Relaxed structures: R-3c Ga2O3(0001) on C2/m Ga4GeO8(20-1)

3 cells of Ga2O3(0001) on 3 of Ga4GeO8(20-1), with [1-100] along [132]; the film is strained by +4.5% and +3.2% in the plane and −2.4% along its normal. The learned potential PET-MAD placed the film on the substrate, for up to three pairs of terminations. DFT then relaxed up to 6 Å on each side of the interface, with the rest of the substrate held and the rest of the film rigid, and the same atoms of each slab alone.

The interface (84 Ga, 9 Ge and 144 O atoms), relaxed in r2SCAN+rVV10:
237
Lattice="-4.5107 -7.7177 0 4.5107 -7.7177 0 0 0 50.4" pbc="T T F"
O -0.001 -14.334 7.044
O -1.504 -6.616 7.044
O 1.503 -6.616 7.044
Ga -3.007 -6.803 7.922
Ga 0 -6.804 7.922
Ga 3.007 -6.804 7.922
O -3.01 -8.342 9.073
O -0.003 -8.342 9.073
O 3.004 -8.342 9.073
O -3.008 -5.354 9.277
O 0 -5.354 9.277
O 3.007 -5.354 9.277
O -1.505 -10.583 9.398
O 1.502 -10.583 9.398
O -0.002 -2.865 9.398
Ga -0.002 -11.781 9.499
Ga -1.506 -4.063 9.499
Ga 1.501 -4.063 9.499
Ge -1.506 -8.848 10.135
Ge 1.501 -8.848 10.135
Ge -0.003 -1.131 10.135
O -0.002 -14.899 10.96
O -1.505 -7.181 10.96
O 1.502 -7.181 10.96
Ga -3.009 -6.054 11.221
Ga -0.002 -6.055 11.221
Ga 3.005 -6.055 11.221
O -3.009 -9.399 11.298
O -0.002 -9.399 11.298
O 3.005 -9.399 11.298
O 0 -12.323 11.366
O -1.503 -4.606 11.366
O 1.504 -4.606 11.366
Ga 0 -10.81 12.474
Ga -1.504 -3.092 12.474
Ga 1.504 -3.092 12.474
O -3.007 -6.182 13.163
O 0 -6.182 13.163
O 3.007 -6.182 13.163
O -1.504 -10.862 13.495
O 1.504 -10.862 13.495
O 0 -3.144 13.495
Ga 0 -13.988 14.189
Ga -1.504 -6.27 14.189
Ga 1.504 -6.27 14.189
O -1.504 -7.814 15.199
O 1.504 -7.814 15.199
O 0 -0.096 15.199
O 0 -12.497 15.326
O -1.504 -4.779 15.326
O 1.504 -4.779 15.326
Ga -1.504 -11.126 15.421
Ga 1.504 -11.126 15.421
Ga 0 -3.408 15.421
O -3.007 -9.976 15.739
O 0 -9.976 15.739
O 3.007 -9.976 15.739
Ge -3.007 -8.254 16.363
Ge 0 -8.254 16.363
Ge 3.007 -8.254 16.363
O -3.007 -6.532 16.986
O 0 -6.532 16.986
O 3.007 -6.532 16.986
Ga 0 -13.1 17.305
Ga -1.504 -5.382 17.305
Ga 1.504 -5.382 17.305
O -1.504 -11.728 17.399
O 1.504 -11.728 17.399
O 0 -4.011 17.399
O -1.504 -8.694 17.527
O 1.504 -8.694 17.527
O 0 -0.976 17.527
Ga -1.504 -10.237 18.537
Ga 1.504 -10.237 18.537
Ga 0 -2.52 18.537
O 0 -13.363 19.231
O -1.504 -5.646 19.231
O 1.504 -5.646 19.231
O 0 -10.326 19.563
O -1.504 -2.608 19.563
O 1.504 -2.608 19.563
Ga 3.007 -5.721 20.247
Ga -3.008 -5.712 20.254
Ga 0.001 -5.714 20.252
O -1.509 -11.921 21.355
O 1.493 -11.916 21.37
O -3.008 -7.13 21.42
O 0 -7.13 21.422
O 3.007 -7.129 21.426
O 0.016 -4.199 21.364
Ga -0.004 -10.472 21.499
Ga -1.502 -2.753 21.506
Ga 1.506 -2.752 21.5
O -1.504 -9.339 21.764
O 1.501 -9.345 21.772
O 0.003 -1.624 21.772
Ge 0 -15.39 22.589
Ge -1.505 -7.665 22.58
Ge 1.504 -7.675 22.587
Ga -1.505 -12.475 23.224
Ga 0.001 -4.737 23.243
O 0.006 -13.653 23.309
Ga 1.504 -12.443 23.257
O -1.505 -5.936 23.306
O 1.499 -5.937 23.306
O -0.041 -11.161 23.441
O -1.49 -3.45 23.42
O 1.53 -3.443 23.462
O -3.002 -8.181 23.648
O -0.002 -8.182 23.653
O 3.003 -8.179 23.661
Ga -3.031 -9.71 24.772
Ga 0.023 -9.719 24.765
Ga 3.006 -9.726 24.804
O 1.5 -10.127 25.578
O 0.001 -2.254 25.645
O -1.502 -9.767 25.698
Ga -1.506 -9.657 27.688
O 0.077 -10.477 28.046
O 1.453 -8.01 27.976
O -1.57 -7.86 28
O -3.058 -5.437 27.984
O 0.087 -5.343 27.981
O 2.954 -5.281 27.981
O 1.486 -2.878 28.044
O -1.564 -2.713 28.046
O 0.092 -0.198 27.985
Ga 3.001 -7.084 28.128
Ga -1.512 -4.512 28.071
Ga -0.011 -12.21 28.815
Ga -0.019 -7.08 28.799
Ga 0.014 -1.933 28.795
Ga 1.488 -9.638 29.174
Ga -3.005 -7.084 29.163
Ga 1.519 -4.49 29.18
O -0.012 -13.81 30.143
O 3.098 -8.797 30.128
O 1.419 -6.264 30.135
O -1.402 -6.24 30.131
O -1.379 -11.436 30.193
O 1.4 -11.419 30.166
O -3.137 -8.84 30.18
O 0.002 -8.616 30.185
O -0.005 -3.507 30.171
Ga -1.508 -9.635 30.955
Ga 3.006 -7.059 31.026
Ga -1.508 -4.485 31.016
Ga -0.001 -12.199 31.568
Ga 0.006 -7.083 31.569
Ga 0.026 -1.921 31.563
O -2.867 -10.416 32.363
O -0.13 -10.417 32.366
O -1.5 -8.075 32.359
O 4.372 -7.857 32.368
O 1.64 -7.834 32.367
O 3.023 -5.511 32.371
O -2.877 -5.265 32.36
O -0.134 -5.291 32.358
O -1.486 -2.925 32.361
Ga 1.506 -9.639 33.131
Ga -3.005 -7.066 33.131
Ga 1.506 -4.494 33.131
Ga -1.493 -9.632 33.756
Ga 3.018 -7.059 33.756
Ga -1.493 -4.487 33.756
O 0.143 -13.998 34.534
O -1.633 -11.424 34.536
O 1.51 -11.189 34.534
O 0.143 -8.853 34.534
O 2.877 -8.852 34.536
O -3.001 -8.616 34.534
O -1.633 -6.279 34.536
O 1.51 -6.044 34.534
O 0.143 -3.708 34.534
Ga 0.001 -12.204 35.312
Ga 0.001 -7.059 35.312
Ga 0.001 -1.914 35.312
Ga 1.513 -9.638 35.939
Ga -2.997 -7.066 35.939
Ga 1.513 -4.493 35.939
O -1.361 -12.991 36.716
O 1.373 -12.99 36.718
O 0.005 -10.654 36.717
O -1.361 -7.846 36.716
O 1.373 -7.845 36.718
O 0.005 -5.508 36.717
O -1.361 -2.7 36.716
O 1.373 -2.699 36.718
O 0.005 -0.363 36.717
Ga -1.502 -9.639 37.495
Ga 3.009 -7.066 37.495
Ga -1.502 -4.494 37.495
Ga 0.011 -12.205 38.121
Ga 0.011 -7.059 38.121
Ga 0.011 -1.914 38.121
O -0.13 -13.997 38.901
O 1.647 -11.425 38.898
O -1.497 -11.189 38.899
O -2.864 -8.853 38.898
O -0.13 -8.852 38.901
O 3.013 -8.616 38.899
O 1.647 -6.28 38.898
O -1.497 -6.044 38.899
O -0.13 -3.707 38.901
Ga 1.505 -9.63 39.691
Ga -3.006 -7.058 39.691
Ga 1.505 -4.485 39.691
Ga -1.491 -9.637 40.268
Ga 3.02 -7.064 40.268
Ga -1.491 -4.492 40.268
O 0.12 -10.43 41.103
O 2.905 -10.437 41.109
O 1.515 -8.055 41.095
O -4.391 -7.858 41.103
O -1.605 -7.864 41.109
O -2.995 -5.482 41.095
O 0.12 -5.285 41.103
O 2.905 -5.292 41.109
O 1.515 -2.91 41.095
Ga 0.008 -12.2 42.083
Ga 0.008 -7.055 42.083
Ga 0.008 -1.91 42.083
Ga 1.518 -9.624 42.454
Ga -2.993 -7.051 42.454
Ga 1.518 -4.479 42.454
O 0.05 -13.825 43.266
O -1.434 -11.413 43.263
O 1.425 -11.357 43.268
Ga -1.488 -9.614 43.318
O -3.086 -8.784 43.268
O 3.076 -8.84 43.263
O 0.05 -8.68 43.266
Ga 3.022 -7.041 43.318
O -1.434 -6.268 43.263
O 1.425 -6.212 43.268
Ga -1.488 -4.469 43.318
O 0.05 -3.535 43.266

The strained slab of R-3c Ga2O3(0001) alone (48 Ga and 72 O atoms), relaxed in r2SCAN+rVV10:
120
Lattice="-4.5107 -7.7177 0 4.5107 -7.7177 0 0 0 28.8" pbc="T T F"
O 0.088 -10.496 6.77
Ga -1.509 -9.666 6.766
O 1.463 -8.027 6.773
O -1.564 -7.867 6.774
Ga 3.002 -7.093 6.766
O -3.047 -5.454 6.773
O 0.089 -5.351 6.771
O 2.947 -5.295 6.775
Ga -1.508 -4.521 6.766
O 1.463 -2.882 6.773
O -1.563 -2.722 6.775
O 0.089 -0.206 6.77
Ga -0.005 -12.229 7.574
Ga -0.005 -7.084 7.574
Ga -0.005 -1.939 7.574
Ga 1.504 -9.653 7.946
Ga -3.007 -7.08 7.946
Ga 1.504 -4.508 7.947
O -0.006 -13.8 8.934
O -1.395 -11.411 8.922
O 1.397 -11.421 8.93
O -3.114 -8.848 8.93
O 3.115 -8.838 8.922
O -0.006 -8.656 8.935
O -1.396 -6.266 8.922
O 1.396 -6.276 8.93
O -0.006 -3.51 8.934
Ga -1.509 -9.642 9.775
Ga 3.002 -7.07 9.775
Ga -1.509 -4.497 9.775
Ga 0.007 -12.221 10.334
Ga 0.007 -7.076 10.334
Ga 0.007 -1.931 10.334
O -2.874 -10.42 11.132
O -0.136 -10.436 11.133
O -1.493 -8.085 11.134
O 4.375 -7.863 11.133
O 1.636 -7.847 11.131
O 3.018 -5.513 11.134
O -2.874 -5.275 11.132
O -0.136 -5.291 11.133
O -1.492 -2.94 11.134
Ga 1.504 -9.647 11.903
Ga -3.007 -7.075 11.903
Ga 1.504 -4.502 11.903
Ga -1.494 -9.64 12.529
Ga 3.016 -7.068 12.529
Ga -1.494 -4.495 12.529
O 0.141 -14.006 13.306
O -1.635 -11.433 13.309
O 1.508 -11.197 13.307
O 0.141 -8.861 13.306
O 2.875 -8.86 13.309
O -3.003 -8.625 13.307
O -1.635 -6.288 13.309
O 1.508 -6.052 13.307
O 0.141 -3.716 13.306
Ga 0 -12.213 14.085
Ga -0.001 -7.067 14.085
Ga 0 -1.922 14.085
Ga 1.512 -9.647 14.712
Ga -2.999 -7.074 14.712
Ga 1.511 -4.502 14.712
O -1.363 -12.999 15.489
O 1.371 -12.998 15.491
O 0.003 -10.662 15.489
O -1.363 -7.854 15.489
O 1.371 -7.853 15.491
O 0.003 -5.517 15.489
O -1.363 -2.709 15.489
O 1.371 -2.708 15.491
O 0.003 -0.372 15.489
Ga -1.503 -9.647 16.268
Ga 3.007 -7.075 16.268
Ga -1.503 -4.502 16.268
Ga 0.009 -12.213 16.894
Ga 0.009 -7.068 16.894
Ga 0.009 -1.923 16.894
O -0.132 -14.005 17.674
O 1.645 -11.434 17.671
O -1.499 -11.197 17.672
O -2.866 -8.861 17.671
O -0.132 -8.86 17.674
O 3.011 -8.625 17.672
O 1.645 -6.288 17.671
O -1.499 -6.052 17.672
O -0.132 -3.715 17.674
Ga 1.503 -9.639 18.464
Ga -3.008 -7.066 18.464
Ga 1.503 -4.494 18.464
Ga -1.492 -9.645 19.04
Ga 3.018 -7.073 19.04
Ga -1.492 -4.5 19.04
O 0.118 -10.439 19.876
O 2.904 -10.445 19.882
O 1.514 -8.063 19.868
O -4.393 -7.866 19.876
O -1.607 -7.873 19.882
O -2.997 -5.491 19.868
O 0.118 -5.293 19.876
O 2.904 -5.3 19.882
O 1.514 -2.918 19.868
Ga 0.006 -12.209 20.856
Ga 0.006 -7.064 20.856
Ga 0.006 -1.919 20.856
Ga 1.516 -9.632 21.227
Ga -2.994 -7.06 21.227
Ga 1.516 -4.487 21.227
O 0.048 -13.833 22.038
O -1.436 -11.421 22.036
O 1.423 -11.365 22.041
O -3.088 -8.793 22.041
O 3.074 -8.848 22.036
O 0.048 -8.688 22.038
O -1.436 -6.276 22.036
O 1.423 -6.22 22.041
O 0.048 -3.543 22.038
Ga -1.49 -9.622 22.091
Ga 3.021 -7.05 22.091
Ga -1.49 -4.477 22.091
